Relaxed structures: HgPbO3

One point defect at a time was put into HgPbO3: Hg vacancy; Pb vacancy; H interstitial. The perfect cell has 40 atoms. Its lattice was held, and the atoms relaxed.

HgPbO3 (R-3), relaxed in PBEsol:
{"group": "R-3", "cell": {"a": 5.783, "c": 14.926}, "sites": [["Hg", "6c", 0, 0, 0.3772], ["O", "18f", 0.0258, 0.6408, 0.419], ["Pb", "6c", 0, 0, 0.1503]]}

HgPbO3 (R-3), relaxed in r2SCAN+rVV10:
{"group": "R-3", "cell": {"a": 5.774, "c": 14.82}, "sites": [["Hg", "6c", 0, 0, 0.3782], ["O", "18f", 0.0253, 0.6389, 0.4192], ["Pb", "6c", 0, 0, 0.15]]}

A neutral Hg vacancy in HgPbO3 (R-3), 40-atom cell, spin-polarized, relaxed in r2SCAN:
{"group": "R3", "cell": {"a": 11.564, "c": 15.041}, "sites": [["Hg", "3a", 0, 0, 0.3815], ["Hg", "9b", 0.0074, 0.5062, 0.3634], ["Hg", "9b", 0.1647, 0.8302, 0.9561], ["O", "9b", 0.0091, 0.3609, 0.2515], ["O", "9b", 0.0098, 0.1764, 0.0953], ["O", "9b", 0.0171, 0.8109, 0.5791], ["O", "9b", 0.0196, 0.8636, 0.2515], ["O", "9b", 0.0249, 0.6881, 0.0857], ["O", "9b", 0.1534, 0.4735, 0.09], ["O", "9b", 0.1631, 0.018, 0.7517], ["O", "9b", 0.1719, 0.1529, 0.9086], ["Pb", "3a", 0, 0, 0.1538], ["Pb", "3a", 0, 0, 0.8361], ["Pb", "9b", 0.1627, 0.8279, 0.4819], ["Pb", "9b", 0.1632, 0.3346, 0.1869]]}

A neutral Hg vacancy in HgPbO3 (R-3), 40-atom cell, spin-polarized, relaxed in PBEsol:
{"group": "R3", "cell": {"a": 11.565, "c": 14.926}, "sites": [["Hg", "3a", 0, 0, 0.3815], ["Hg", "9b", 0.0082, 0.5053, 0.3643], ["Hg", "9b", 0.1643, 0.8307, 0.9591], ["O", "9b", 0.007, 0.3596, 0.2522], ["O", "9b", 0.0126, 0.178, 0.0938], ["O", "9b", 0.0171, 0.8625, 0.2527], ["O", "9b", 0.0173, 0.8132, 0.5788], ["O", "9b", 0.0237, 0.6887, 0.0837], ["O", "9b", 0.1542, 0.4734, 0.0888], ["O", "9b", 0.1629, 0.0187, 0.75], ["O", "9b", 0.1727, 0.1542, 0.9092], ["Pb", "3a", 0, 0, 0.1535], ["Pb", "3a", 0, 0, 0.8366], ["Pb", "9b", 0.162, 0.8277, 0.4813], ["Pb", "9b", 0.1637, 0.3342, 0.1879]]}

A neutral Hg vacancy in HgPbO3 (R-3), 40-atom cell, spin-polarized, relaxed in r2SCAN+rVV10:
{"group": "R3", "cell": {"a": 11.548, "c": 14.82}, "sites": [["Hg", "3a", 0, 0, 0.3844], ["Hg", "9b", 0.007, 0.506, 0.3653], ["Hg", "9b", 0.1641, 0.8299, 0.9557], ["O", "9b", 0.0074, 0.3604, 0.2515], ["O", "9b", 0.0095, 0.1765, 0.0953], ["O", "9b", 0.018, 0.8127, 0.5806], ["O", "9b", 0.0202, 0.864, 0.2531], ["O", "9b", 0.0264, 0.6899, 0.0857], ["O", "9b", 0.1531, 0.4727, 0.0894], ["O", "9b", 0.1641, 0.0208, 0.7475], ["O", "9b", 0.1712, 0.1525, 0.9076], ["Pb", "3a", 0, 0, 0.1539], ["Pb", "3a", 0, 0, 0.8334], ["Pb", "9b", 0.1624, 0.8278, 0.4811], ["Pb", "9b", 0.1632, 0.3354, 0.1889]]}

A neutral Pb vacancy in HgPbO3 (R-3), 40-atom cell, relaxed in r2SCAN:
{"group": "R3", "cell": {"a": 11.564, "c": 15.041}, "sites": [["Hg", "3a", 0, 0, 0.3743], ["Hg", "3a", 0, 0, 0.6593], ["Hg", "9b", 0.0152, 0.5071, 0.6104], ["Hg", "9b", 0.1653, 0.3349, 0.693], ["O", "9b", 0.0019, 0.6836, 0.4239], ["O", "9b", 0.0032, 0.3158, 0.5799], ["O", "9b", 0.0102, 0.8545, 0.2425], ["O", "9b", 0.0169, 0.8319, 0.5813], ["O", "9b", 0.0211, 0.1717, 0.7612], ["O", "9b", 0.0244, 0.1818, 0.0873], ["O", "9b", 0.1536, 0.473, 0.086], ["O", "9b", 0.1772, 0.7119, 0.5959], ["Pb", "3a", 0, 0, 0.1487], ["Pb", "9b", 0.1612, 0.8231, 0.1799], ["Pb", "9b", 0.1619, 0.3434, 0.4813]]}

A neutral Pb vacancy in HgPbO3 (R-3), 40-atom cell, relaxed in PBEsol:
{"group": "R3", "cell": {"a": 11.565, "c": 14.926}, "sites": [["Hg", "3a", 0, 0, 0.3746], ["Hg", "3a", 0, 0, 0.6592], ["Hg", "9b", 0.0112, 0.5059, 0.6134], ["Hg", "9b", 0.1662, 0.3354, 0.6932], ["O", "9b", 0.0003, 0.6832, 0.4224], ["O", "9b", 0.0052, 0.3182, 0.5803], ["O", "9b", 0.0106, 0.8555, 0.244], ["O", "9b", 0.0173, 0.8335, 0.5823], ["O", "9b", 0.0211, 0.1697, 0.7589], ["O", "9b", 0.0248, 0.1826, 0.0862], ["O", "9b", 0.1539, 0.4734, 0.0848], ["O", "9b", 0.1752, 0.7092, 0.5961], ["Pb", "3a", 0, 0, 0.1479], ["Pb", "9b", 0.1621, 0.8236, 0.1807], ["Pb", "9b", 0.1631, 0.3447, 0.4808]]}

A neutral Pb vacancy in HgPbO3 (R-3), 40-atom cell, relaxed in r2SCAN+rVV10:
{"group": "R3", "cell": {"a": 11.548, "c": 14.82}, "sites": [["Hg", "3a", 0, 0, 0.3762], ["Hg", "3a", 0, 0, 0.6598], ["Hg", "9b", 0.0153, 0.5066, 0.6102], ["Hg", "9b", 0.1664, 0.3354, 0.6939], ["O", "9b", 0.0017, 0.6842, 0.4219], ["O", "9b", 0.0033, 0.3144, 0.5813], ["O", "9b", 0.0094, 0.854, 0.243], ["O", "9b", 0.0172, 0.8326, 0.5808], ["O", "9b", 0.0237, 0.1721, 0.7639], ["O", "9b", 0.0252, 0.1823, 0.0866], ["O", "9b", 0.1529, 0.4719, 0.0842], ["O", "9b", 0.1783, 0.7116, 0.5955], ["Pb", "3a", 0, 0, 0.1481], ["Pb", "9b", 0.161, 0.8229, 0.1805], ["Pb", "9b", 0.1616, 0.3433, 0.4803]]}

A neutral H interstitial in HgPbO3 (R-3), 40-atom cell, relaxed in r2SCAN:
41
Lattice="0 6.6763 5.0136 -5.7819 3.3382 -5.0136 -5.7819 -3.3382 5.0136" pbc="T T T"
Pb -5.773 3.319 -2.763
O -4.009 3.418 -1.411
O -6.497 1.808 -1.279
O -6.71 4.731 -1.284
Hg -8.682 1.622 -0.78
Hg -2.879 1.647 -0.576
Hg -5.906 6.682 -0.527
Hg -5.803 3.298 0.625
O -7.564 0.312 1.157
O -10.364 1.492 1.246
O -1.912 0.251 1.32
O -4.562 1.535 1.317
O -2.146 3.195 1.323
O -4.861 5.223 1.348
O -5.042 8.162 1.303
O -7.985 3.256 1.362
O -7.494 6.593 1.386
Pb -5.714 -0.023 2.261
Pb -8.665 5.045 2.308
Pb -2.924 4.971 2.278
Pb -8.63 1.578 2.603
Pb -2.859 1.661 2.781
Pb -5.781 6.65 2.824
O -6.532 -1.563 3.652
O -4.053 0.118 3.727
O -6.756 1.379 3.665
O -1.203 5.142 3.69
O -9.691 6.355 3.74
O -3.859 6.386 3.743
O -9.391 3.267 3.846
O -3.616 3.434 3.754
O -7.008 5.119 3.756
Hg -5.789 3.307 4.33
H -8.865 3.136 4.662
Hg -5.79 -0.034 5.632
Hg -2.915 5.02 5.648
Hg -8.683 5.164 5.916
O -7.599 3.176 6.237
O -5.068 4.836 6.29
O -4.814 1.862 6.367
Pb -5.817 3.309 7.717

A neutral H interstitial in HgPbO3 (R-3), 40-atom cell, relaxed in PBEsol:
41
Lattice="0 6.6773 4.9753 -5.7827 3.3387 -4.9753 -5.7827 -3.3387 4.9753" pbc="T T T"
Pb -5.779 3.324 -2.744
O -4.019 3.418 -1.378
O -6.706 4.739 -1.262
O -6.51 1.817 -1.25
Hg -8.691 1.617 -0.788
Hg -2.881 1.646 -0.589
Hg -5.885 6.678 -0.52
Hg -5.81 3.298 0.635
O -7.574 0.309 1.136
O -10.365 1.501 1.222
O -1.923 0.248 1.289
O -4.563 1.541 1.287
O -7.983 3.25 1.33
O -2.147 3.186 1.288
O -4.877 5.224 1.326
O -5.042 8.158 1.285
O -7.494 6.596 1.365
Pb -5.714 -0.027 2.238
Pb -8.666 5.04 2.295
Pb -2.929 4.968 2.252
Pb -8.632 1.581 2.594
Pb -2.861 1.66 2.761
Pb -5.784 6.653 2.817
O -6.537 -1.566 3.634
O -4.057 0.11 3.713
O -6.746 1.375 3.656
O -3.624 3.439 3.738
O -1.201 5.124 3.662
O -9.693 6.357 3.728
O -3.851 6.384 3.734
O -9.375 3.281 3.83
O -7.009 5.115 3.751
Hg -5.792 3.307 4.273
H -8.804 3.18 4.647
Hg -5.793 -0.035 5.599
Hg -2.914 5.012 5.616
Hg -8.692 5.174 5.906
O -7.623 3.182 6.152
O -5.071 4.829 6.216
O -4.816 1.861 6.296
Pb -5.82 3.305 7.65

A neutral H interstitial in HgPbO3 (R-3), 40-atom cell, relaxed in r2SCAN+rVV10:
41
Lattice="0 6.667 4.9401 -5.7738 3.3335 -4.9401 -5.7738 -3.3335 4.9401" pbc="T T T"
Pb -5.765 3.31 -2.738
O -4.016 3.423 -1.369
O -6.489 1.808 -1.254
O -6.695 4.721 -1.259
Hg -8.673 1.623 -0.794
Hg -2.88 1.643 -0.601
Hg -5.885 6.672 -0.548
Hg -5.796 3.295 0.64
O -7.549 0.319 1.121
O -10.343 1.483 1.207
O -1.91 0.258 1.284
O -4.552 1.534 1.287
O -7.984 3.245 1.316
O -2.151 3.19 1.292
O -4.857 5.221 1.323
O -5.03 8.143 1.277
O -7.477 6.577 1.352
Pb -5.706 -0.021 2.218
Pb -2.923 4.964 2.243
Pb -8.657 5.034 2.258
Pb -8.619 1.574 2.571
Pb -2.853 1.659 2.751
Pb -5.777 6.637 2.799
O -6.517 -1.555 3.614
O -6.749 1.371 3.624
O -4.053 0.123 3.686
O -3.604 3.43 3.72
O -7.008 5.105 3.714
O -1.204 5.139 3.653
O -9.677 6.341 3.696
O -3.858 6.368 3.712
O -9.365 3.268 3.798
Hg -5.778 3.298 4.24
H -8.83 3.141 4.613
Hg -5.787 -0.04 5.578
Hg -2.909 5.011 5.603
Hg -8.667 5.164 5.835
O -7.594 3.172 6.136
O -5.07 4.826 6.182
O -4.814 1.865 6.257
Pb -5.811 3.307 7.613
